Relaxed structures: amorphous Mo57Si31W12

A learned potential made each cell by melting and quenching, and DFT then relaxed it at 0 K.

A cell of the glass, with its volume free (Mo57Si31W12), relaxed in r2SCAN:
100
Lattice="11.448 0 0 0 11.448 0 0 0 11.448" pbc="T T T"
W 2.783 0.688 0.163
Mo 0.059 7.489 0.26
Mo 0.74 10.184 0.443
Si 0.291 1.22 0.604
Si 5.598 4.933 0.62
W 5.843 7.607 0.623
W 9.588 11.368 0.793
Mo 8.284 4.911 0.991
W 7.058 0.614 1.22
Mo 3.798 3.269 1.328
Mo 1.347 5.153 1.463
Si 1.994 7.658 1.593
Mo 6.486 2.948 1.937
Mo 10.856 3.316 1.936
Mo 3.676 9.351 1.856
Si 6.206 9.838 1.916
Mo 9.816 8.91 1.986
Si 10.323 5.954 2.134
Mo 4.022 6.253 2.062
Si 7.886 7.208 2.083
Mo 4.487 0.73 2.407
Si 2.074 11.247 2.549
Si 8.863 1.808 2.559
Mo 1.812 2.263 2.778
Mo 10.935 0.195 3.03
Mo 6.446 5.273 3.015
Mo 0.755 9.227 3.136
Mo 8.155 10.864 3.429
Mo 8.856 4.119 3.622
Si 2.629 4.679 3.572
Mo 5.712 8.175 3.659
Mo 2.529 7.268 4.003
Mo 6.598 1.716 4.098
Mo 4.568 3.379 4.091
Si 8.332 8.442 4.105
Mo 0.288 4.934 4.195
Mo 10.698 7.236 4.224
Si 11.158 2.451 4.448
Mo 3.307 9.909 4.44
Si 5.815 10.606 4.466
Si 4.869 5.911 4.784
W 1.124 0.11 5.127
W 7.646 6.209 5.088
Mo 10.104 10.027 5.131
Mo 4.028 0.85 5.236
Mo 8.992 1.547 5.25
Mo 2.1 2.811 5.381
W 0.9 8.639 5.875
Mo 7.035 3.722 6.037
Mo 9.615 4.199 6.086
Mo 4.027 7.955 6.138
Mo 2.871 5.289 6.193
Si 9.403 7.729 6.182
Mo 7.012 8.808 6.405
W 6.585 0.762 6.487
Si 0.604 4.223 6.654
Si 4.964 10.272 6.767
Mo 11.149 1.709 7.019
Mo 4.491 2.959 6.956
Mo 5.905 6.461 7.108
Mo 11.375 6.536 7.094
Si 8.935 11.36 7.146
Si 2.369 1.131 7.172
W 2.533 10.062 7.361
Si 0.002 10.622 7.364
Mo 8.486 6.071 7.851
Si 2.305 7.473 7.91
W 8.599 2.535 8.152
Mo 9.47 9.069 8.218
Si 6.331 4.197 8.345
Mo 2.046 3.223 8.424
Mo 3.842 5.524 8.592
Si 6.144 1.783 8.693
Mo 10.689 4.303 8.715
W 6.843 10.64 8.651
Mo 4.183 0.314 8.821
Mo 4.766 8.672 8.829
Si 7.174 8.082 8.93
Mo 0.684 8.894 9.19
Mo 1.383 0.386 9.383
Si 10.481 6.909 9.378
Si 11.213 2.142 9.468
Mo 10.121 11.41 9.47
Mo 1.351 5.859 9.637
Mo 4.315 3.228 9.857
Si 8.505 4.694 9.895
Mo 6.181 6.023 9.977
Si 2.809 9.943 10.135
Si 7.886 0.817 10.282
Mo 6.858 3.087 10.711
Si 10.08 9.263 10.799
Mo 8.578 7.209 10.943
Mo 3.266 7.623 10.876
Mo 7.654 9.768 11.023
Mo 1.421 3.178 11.065
Si 3.239 5.115 11.124
Mo 9.522 2.534 11.161
W 10.675 5.083 11.245
Mo 5.085 10.355 11.178
Si 5.113 1.399 11.347

A cell of the glass, with its volume free (Mo57Si31W12), relaxed in r2SCAN:
100
Lattice="11.451 0 0 0 11.451 0 0 0 11.451" pbc="T T T"
W 3.786 4.067 0.049
Si 8.775 3.386 0.149
Mo 0.758 9.46 0.083
Mo 7.754 5.667 0.19
Mo 6.315 2.978 0.584
Si 1.204 4.459 0.609
Mo 11.077 2.39 0.786
Si 2.922 6.311 0.76
Mo 0.354 6.811 0.82
Mo 7.054 8.138 0.941
Si 4.443 8.329 0.852
Si 4.077 1.655 1.007
Mo 9.764 9.629 1.026
Si 9.354 7.189 1.495
Mo 5.463 5.798 1.617
Mo 2.016 0.069 1.653
Mo 4.653 10.683 1.744
Mo 7.425 10.706 1.776
W 1.965 2.652 2.09
Mo 9.673 4.753 2.196
Mo 8.658 2.084 2.294
Mo 10.431 0.274 2.415
Mo 2.455 8.242 2.417
Si 7.046 4.14 2.698
Si 0.433 9.707 2.73
Mo 6.134 1.453 2.757
Mo 4.359 3.677 2.932
Si 0.584 5.19 2.895
Mo 5.613 8.338 3.094
Si 3.93 6.378 3.428
Mo 7.977 6.362 3.47
Mo 10.948 7.505 3.461
W 8.438 9.037 3.525
Mo 11.09 2.782 3.647
Si 3.291 10.234 3.737
Si 8.258 0.226 4.011
Mo 3.753 1.282 3.998
Mo 1.167 0.336 4.196
Si 1.962 3.801 4.299
Mo 5.812 10.735 4.488
Mo 8.394 3.369 4.697
Mo 1.884 6.399 4.703
Mo 5.946 5.56 4.82
Si 5.909 2.775 4.923
Mo 10.369 5.334 4.998
Mo 10.432 9.966 5.027
Mo 1.483 9.13 5.179
Mo 4.103 8.299 5.282
Si 6.74 8.335 5.308
Mo 10.063 1.183 5.632
Mo 3.849 3.823 5.793
Si 11.445 7.328 6.037
W 1.839 1.957 6.098
Si 11.21 3.363 6.086
Mo 9.001 7.689 6.064
Si 8.105 5.377 6.19
Mo 7.949 10.551 6.228
W 3.24 10.894 6.231
Si 3.868 6.205 6.417
Si 7.677 1.665 6.722
Si 0.538 11.227 6.724
Mo 4.954 1.321 6.833
W 1.562 4.961 6.882
Mo 5.591 9.657 7.151
W 6.258 6.852 7.306
Mo 6.226 3.865 7.351
W 9.28 3.486 7.59
Mo 1.955 7.561 7.625
Mo 10.843 9.188 7.643
W 10.654 5.865 8.013
Si 2.991 3.088 8.123
Mo 9.671 0.41 8.157
Mo 8.22 8.91 8.26
Si 4.253 7.92 8.431
Mo 2.249 0.774 8.485
Mo 0.442 3.099 8.514
Mo 4.108 5.172 8.617
Mo 7.004 0.031 8.717
Si 4.453 11.155 8.715
Mo 8.13 5.583 8.794
Si 1.527 9.856 8.956
Mo 7.564 2.417 9.366
Mo 4.713 2.137 9.621
Mo 1.651 5.174 9.699
Si 0.401 7.444 9.676
Si 10.033 2.344 9.827
Si 7.119 7.531 9.884
Si 10.086 10.07 9.943
Si 6.063 4.349 9.961
Mo 5.382 9.382 10.197
Mo 9.547 7.637 10.447
Mo 0.191 0.433 10.524
Mo 2.691 8.13 10.47
Mo 10.603 4.876 10.574
Mo 5.045 6.558 10.599
Si 7.787 9.896 10.688
W 2.051 2.212 10.807
W 3.124 11.036 10.823
W 6.015 0.42 11.214
Mo 8.815 0.71 11.309

A cell of the glass, with its volume free (Mo57Si31W12), relaxed in r2SCAN:
100
Lattice="11.4425 0 0 0 11.4425 0 0 0 11.4425" pbc="T T T"
Mo 4.932 7.463 0.075
Mo 10.914 9.486 0.111
Mo 11.091 6.692 0.217
Si 3.973 5.055 0.496
Mo 0.756 1.927 0.612
Mo 8.302 10.704 0.603
Mo 3.656 0.99 0.784
Mo 2.443 8.667 0.779
Si 8.158 4.284 0.877
Mo 8.772 1.8 1.062
Si 0.263 4.337 1.159
Si 1.382 10.922 1.22
Mo 5.892 3.145 1.405
Mo 5.598 9.918 1.409
Mo 2.764 3.274 1.74
Si 8.73 6.43 1.695
Si 6.201 0.796 1.977
Mo 6.183 5.875 1.981
Mo 2.077 5.882 2.066
Mo 10.607 0.065 2.204
Si 0.496 7.997 2.209
Si 4.284 7.84 2.426
Mo 9.568 8.681 2.499
Mo 7.068 8.318 2.623
Mo 3.422 10.403 2.852
W 1.843 1.127 3.129
W 10.739 5.81 3.052
Mo 8.052 11.011 3.176
Mo 8.506 4.2 3.38
W 0.188 3.364 3.489
Si 9.496 1.79 3.61
Mo 4.371 1.685 3.674
Si 5.543 4.095 3.679
Si 0.763 10.194 3.784
W 2.255 8.208 3.975
Mo 6.996 1.936 4.251
Mo 4.112 6.19 4.342
Mo 5.744 10.833 4.319
Mo 2.852 3.846 4.445
Si 6.497 6.62 4.482
Si 8.817 6.405 4.695
Mo 10.796 7.925 4.69
Si 4.688 8.626 4.912
Mo 9.897 10.553 4.86
Mo 1.339 5.827 4.967
Mo 0.296 0.886 5.172
Mo 7.702 8.728 5.206
Mo 3.025 10.636 5.35
Si 2.719 1.662 5.657
Mo 7.212 4.607 5.844
Si 5.021 3.246 5.892
Mo 9.6 2.534 5.976
Si 0.849 3.275 6.097
W 10.409 5.026 6.188
Mo 7.81 11.219 6.261
Mo 0.752 9.697 6.366
Mo 5.002 0.891 6.491
Si 3.772 5.345 6.615
Si 7.281 2.186 6.727
Mo 2.83 7.759 6.767
Si 0.189 7.216 6.937
Mo 5.652 7.171 6.858
Mo 5.147 9.866 7.072
Mo 8.733 6.731 7.282
W 9.784 9.124 7.254
Mo 10.386 0.409 7.391
Mo 1.468 0.775 7.711
W 1.525 5.244 7.696
Mo 3.106 3.062 7.773
Si 7.367 8.999 7.766
Si 2.713 10.097 7.897
Mo 8.689 4.035 8.203
Si 6.567 5.34 8.165
Si 6.592 0.234 8.409
W 5.787 2.996 8.477
Mo 11.37 3.005 8.523
Mo 8.655 1.616 8.903
Mo 10.836 5.753 8.976
Si 11.364 10.241 8.978
Mo 4.036 5.683 9.113
W 4.153 0.504 9.154
W 1.085 8.071 9.2
W 3.769 8.334 9.258
Si 6.307 7.322 9.39
Mo 8.826 10.413 9.448
Si 9.874 8.061 9.658
Si 2.044 1.92 9.922
Mo 6.233 9.673 9.96
W 8.548 5.856 10.179
Mo 1.887 10.828 10.281
Mo 1.683 4.349 10.426
Si 7.375 2.957 10.543
Mo 10.561 0.628 10.638
Mo 4.305 2.995 10.554
Mo 10.168 3.671 10.707
Mo 6.196 5.114 10.734
Mo 6.247 0.774 10.838
Si 2.361 6.653 10.879
Si 4.098 10.213 11.034
Mo 7.989 8.174 11.392

A cell of the glass, with its volume free (Mo57Si31W12), relaxed in r2SCAN:
100
Lattice="11.4297 0 0 0 11.4297 0 0 0 11.4297" pbc="T T T"
Mo 1.999 7.655 0.333
Si 0.351 9.784 0.254
Mo 8.058 7.395 0.391
Mo 10.751 7.555 0.598
Si 4.119 9.461 0.735
Mo 6.674 9.672 0.79
Mo 9.946 5.003 0.9
Mo 6.327 3.203 0.993
Si 1.099 5.325 1.016
Si 3.924 2.668 1.341
Mo 7.887 0.563 1.38
Si 1.851 1.367 1.441
Mo 3.673 5.336 1.433
Mo 5.035 0.331 1.463
Mo 10.607 0.273 1.453
Si 5.387 7.42 1.483
Mo 11.07 2.762 1.626
Mo 2.199 10.474 1.761
Si 9.18 9.642 1.938
Mo 7.253 5.401 2.24
Si 9.422 7.105 2.67
Mo 8.688 2.645 2.791
Mo 2.915 7.839 2.833
W 1.933 3.4 2.904
Mo 7.225 8.332 2.947
Mo 0.109 9.107 2.97
Si 6.19 1.939 3.085
Mo 0.416 6.254 3.066
Mo 4.804 9.505 3.258
Mo 4.623 3.834 3.544
W 1.052 0.665 3.74
Mo 3.8 1.035 3.708
W 5.322 6.481 3.817
Mo 6.923 11.144 3.823
Mo 9.645 4.845 3.87
Mo 9.708 0.301 3.959
Si 2.729 5.57 4.066
Si 11.023 2.677 4.193
Si 2.524 9.957 4.314
Si 7.149 4.09 4.453
Mo 9.118 9.316 4.669
Mo 7.995 6.68 4.844
Si 10.476 7.179 5.018
Mo 1.437 7.641 5.28
Mo 0.463 4.672 5.501
Mo 6.499 8.937 5.474
W 0.23 10.082 5.538
Mo 5.806 2.08 5.609
Mo 2.519 2.984 5.594
Mo 3.99 7.531 5.705
Si 4.774 4.8 5.759
W 4.665 10.695 5.849
W 9.142 2.947 5.95
Mo 7.924 0.147 6.197
Mo 2.396 0.464 6.167
W 11.296 1.229 6.328
Si 2.545 5.694 6.56
Si 6.339 6.749 6.685
Si 2.524 9.381 6.822
W 9.246 5.685 6.893
W 6.896 4.217 7.062
Mo 10.845 8.346 7.348
Si 4.127 3.226 7.523
Mo 8.196 8.534 7.495
Si 9.819 10.569 7.506
Si 11.197 3.421 7.632
Si 0.239 6.058 7.606
Si 6.404 10.393 7.731
Si 7.914 2.032 7.915
W 4.881 8.512 8.025
Mo 5.462 1.321 8.232
Mo 4.626 5.64 8.222
Si 3.52 11.134 8.322
Mo 2.363 7.458 8.429
Mo 0.853 10.506 8.363
Mo 1.956 4.345 8.464
Mo 1.895 1.797 8.575
Mo 10.224 1.306 8.773
Mo 9.192 4.157 9.012
Mo 7.082 6.372 9.071
W 7.95 0.015 9.51
Mo 6.588 3.511 9.526
Mo 9.584 6.875 9.497
Si 0.391 8.287 9.754
Si 7.234 8.796 9.815
Mo 5.307 10.507 10.01
Mo 4.159 3.37 10.137
Mo 0.4 5.684 10.131
Mo 9.692 9.662 10.132
Mo 2.52 9.82 10.215
Si 3.031 5.745 10.345
Si 11.056 3.191 10.387
Mo 4.748 7.771 10.467
Mo 0.532 0.779 10.748
Mo 3.4 0.898 10.788
Si 6.146 1.326 10.802
Mo 8.732 2.287 11.137
Si 7.928 4.892 11.122
Mo 5.549 5.495 11.192
W 1.913 3.315 11.272

A cell of the glass, with its volume free (Mo57Si31W12), relaxed in r2SCAN:
100
Lattice="11.429 0 0 0 11.429 0 0 0 11.429" pbc="T T T"
Mo 2.829 4.185 0.014
Mo 9.114 8.344 0.121
Mo 10.644 10.763 0.064
Mo 8.562 3.657 0.383
Mo 0.053 3.452 0.49
Si 9.685 1.5 0.792
Mo 6.024 4.337 0.793
Mo 4.643 2.088 0.879
Si 10.055 5.711 0.944
Si 4.438 6.145 0.991
Si 4.436 9.071 0.963
Si 7.629 6.253 1.189
Si 8.283 10.951 1.292
Si 1.311 5.579 1.423
Mo 0.149 7.815 1.457
Si 5.744 11.271 1.611
Mo 7.048 8.859 1.793
Mo 3.086 11.287 1.808
Si 2.374 2.322 1.871
Si 0.862 10.124 2.003
Mo 0.239 1.096 2.27
Mo 7.296 1.904 2.251
Mo 2.754 8.048 2.647
W 9.972 3.2 2.651
Mo 9.755 9.712 2.789
Mo 3.484 4.998 2.906
Mo 5.997 6.744 3.042
W 9.146 6.958 3.032
Si 5.414 3.404 3.2
Mo 7.633 4.606 3.284
Si 9.378 0.714 3.443
Mo 1.045 3.876 3.38
Si 0.115 6.216 3.418
Mo 4.955 9.408 3.479
Mo 4.576 0.962 3.655
Mo 7.151 11.179 3.863
Si 2.638 10.285 4.069
Mo 0.599 8.587 4.179
Si 0.046 10.982 4.227
Mo 7.817 8.726 4.37
Mo 2.096 1.282 4.488
Si 8.498 2.665 4.546
Si 3.939 6.843 4.552
Mo 3.484 3.351 4.997
Mo 10.129 4.69 5.058
Mo 10.924 1.748 5.154
W 1.674 6.053 5.341
Si 7.744 6.232 5.321
Mo 5.465 5.057 5.402
W 6.009 2.089 5.502
W 10.199 7.234 5.547
Mo 5.742 8.029 5.834
W 4.549 10.722 5.861
Si 0.908 3.639 5.952
Mo 2.993 8.639 5.988
Mo 8.345 0.905 6.148
Mo 10.111 10 6.14
Si 7.018 10.379 6.449
W 1.439 10.868 6.381
Mo 7.714 3.98 6.503
Si 0.604 8.374 6.718
Si 3.781 1.511 6.881
Mo 8.115 8.21 6.948
Si 10.458 0.659 7.44
Mo 2.878 4.152 7.413
W 3.94 6.537 7.388
Mo 10.146 3.22 7.457
Mo 0.388 5.739 7.547
Mo 1.3 1.679 7.656
Mo 5.281 3.547 7.678
Mo 9.152 5.799 7.783
Mo 6.017 0.748 8.146
Mo 6.464 6.263 8.067
Mo 5.696 9.329 8.321
Si 8.388 1.564 8.503
Mo 10.299 8.079 8.54
W 3.143 10.9 8.525
Mo 1.938 8.221 8.719
Mo 8.681 10.543 8.762
W 0.267 10.516 8.896
Mo 7.663 3.728 9.24
Si 2.386 5.762 9.27
Si 7.792 8.196 9.325
Mo 3.444 2.126 9.412
Mo 1.076 3.569 9.394
Mo 10.549 1.57 9.834
Si 10.121 4.225 9.772
W 4.815 5.126 9.843
Si 4.024 8.811 9.916
Si 5.695 2.563 10.124
Mo 8.392 6.009 10.311
Mo 0.167 6.151 10.439
Si 0.127 8.608 10.559
Si 7.02 10.05 10.68
Mo 4.685 11.262 10.676
Mo 1.617 1.096 10.865
Mo 7.525 1.071 10.875
Mo 5.977 7.479 10.97
Mo 2.129 9.911 11.224
W 2.66 7.24 11.288

A cell of the glass, with its volume free (Mo57Si31W12), relaxed in r2SCAN:
100
Lattice="11.4506 0 0 0 11.4506 0 0 0 11.4506" pbc="T T T"
Si 5.509 0.285 0.247
W 8.666 2.795 0.286
Si 4.936 8.2 0.406
Mo 6.978 9.593 0.432
Mo 7.261 6.874 0.705
Mo 8.306 0.32 0.77
Mo 1.657 2.848 0.782
Si 10.785 3.695 0.902
Mo 1.128 9.843 0.94
Si 3.014 4.917 0.989
Mo 2.66 7.455 1.19
Mo 9.651 8.87 1.326
Mo 6.038 2.46 1.394
Si 3.686 1.606 1.534
Si 9.816 6.329 1.633
W 3.949 10.281 1.604
Si 10.57 11.053 1.569
W 5.266 5.615 1.905
Mo 8.127 4.442 2.253
Mo 1.668 0.388 2.455
Mo 10.519 1.814 2.54
Mo 0.338 7.629 2.451
W 0.794 5.031 2.65
Mo 6.415 11.144 2.639
Si 7.649 8.781 2.694
Mo 5.124 8.15 2.94
Si 7.911 1.895 3.046
Si 2.436 9.098 3.231
Mo 3.561 3.912 3.401
Si 1.358 2.663 3.473
Mo 8.876 10.96 3.466
Si 6.048 3.818 3.575
Mo 2.878 6.404 3.616
W 7.443 6.411 3.676
Mo 4.43 1.233 3.811
W 11.416 10.329 3.829
Mo 10.097 5.837 4.248
Si 10.479 3.443 4.315
Si 4.831 10.286 4.31
Mo 9.563 8.345 4.558
Mo 0.965 8.147 5.028
Mo 6.852 8.603 5.046
Mo 7.952 3.772 5.136
Mo 5.236 5.964 5.063
Mo 6.777 0.536 5.26
Mo 1.128 4.609 5.299
Mo 0.318 1.321 5.48
Mo 9.243 1.431 5.494
Mo 2.693 1.968 5.605
Mo 3.831 8.459 5.618
Si 1.871 10.49 5.679
Mo 5.277 2.85 5.793
Si 8.664 10.313 5.878
Si 2.36 6.529 6.239
Mo 4.192 0.033 6.419
W 8.268 6.13 6.37
Mo 10.884 6.904 6.609
Mo 10.342 3.947 6.809
Mo 3.428 4.335 6.833
Mo 11.002 10.138 6.861
Si 6.312 4.769 6.985
Si 6.082 7.427 7.081
Mo 6.279 10.027 7.104
Si 1.242 3.102 7.489
Si 6.205 1.426 7.582
W 8.475 8.473 7.678
Mo 8.376 0.277 7.892
W 10.888 1.25 8.03
Mo 1.645 8.395 7.955
Si 3.986 9.255 7.964
Mo 2.095 11.371 8.036
Mo 4.036 6.499 8.127
Mo 0.938 5.612 8.272
Mo 3.764 1.929 8.452
Mo 8.43 3.442 8.484
Si 9.733 5.812 8.595
Si 10.733 8.4 8.663
Mo 5.371 3.868 8.976
Mo 7.115 6.001 9.118
Mo 5.089 11.124 9.274
Mo 5.925 8.254 9.525
Si 7.519 10.132 9.523
Si 1.518 1.894 9.629
Mo 11.049 3.557 9.686
Mo 2.602 4.244 9.73
Si 0.816 10.294 9.832
Si 9.222 1.396 9.884
Si 2.318 6.788 10.034
W 6.618 1.883 10.06
Mo 8.817 7.895 10.294
Mo 3.145 9.1 10.291
Mo 9.838 10.386 10.314
Mo 4.691 6.011 10.722
Mo 9.121 5.219 10.943
Mo 0.164 7.931 10.884
W 2.822 0.213 10.983
Si 4.158 2.643 10.95
Mo 11.35 1.06 11.288
Si 6.646 4.416 11.287
W 0.667 5.515 11.429
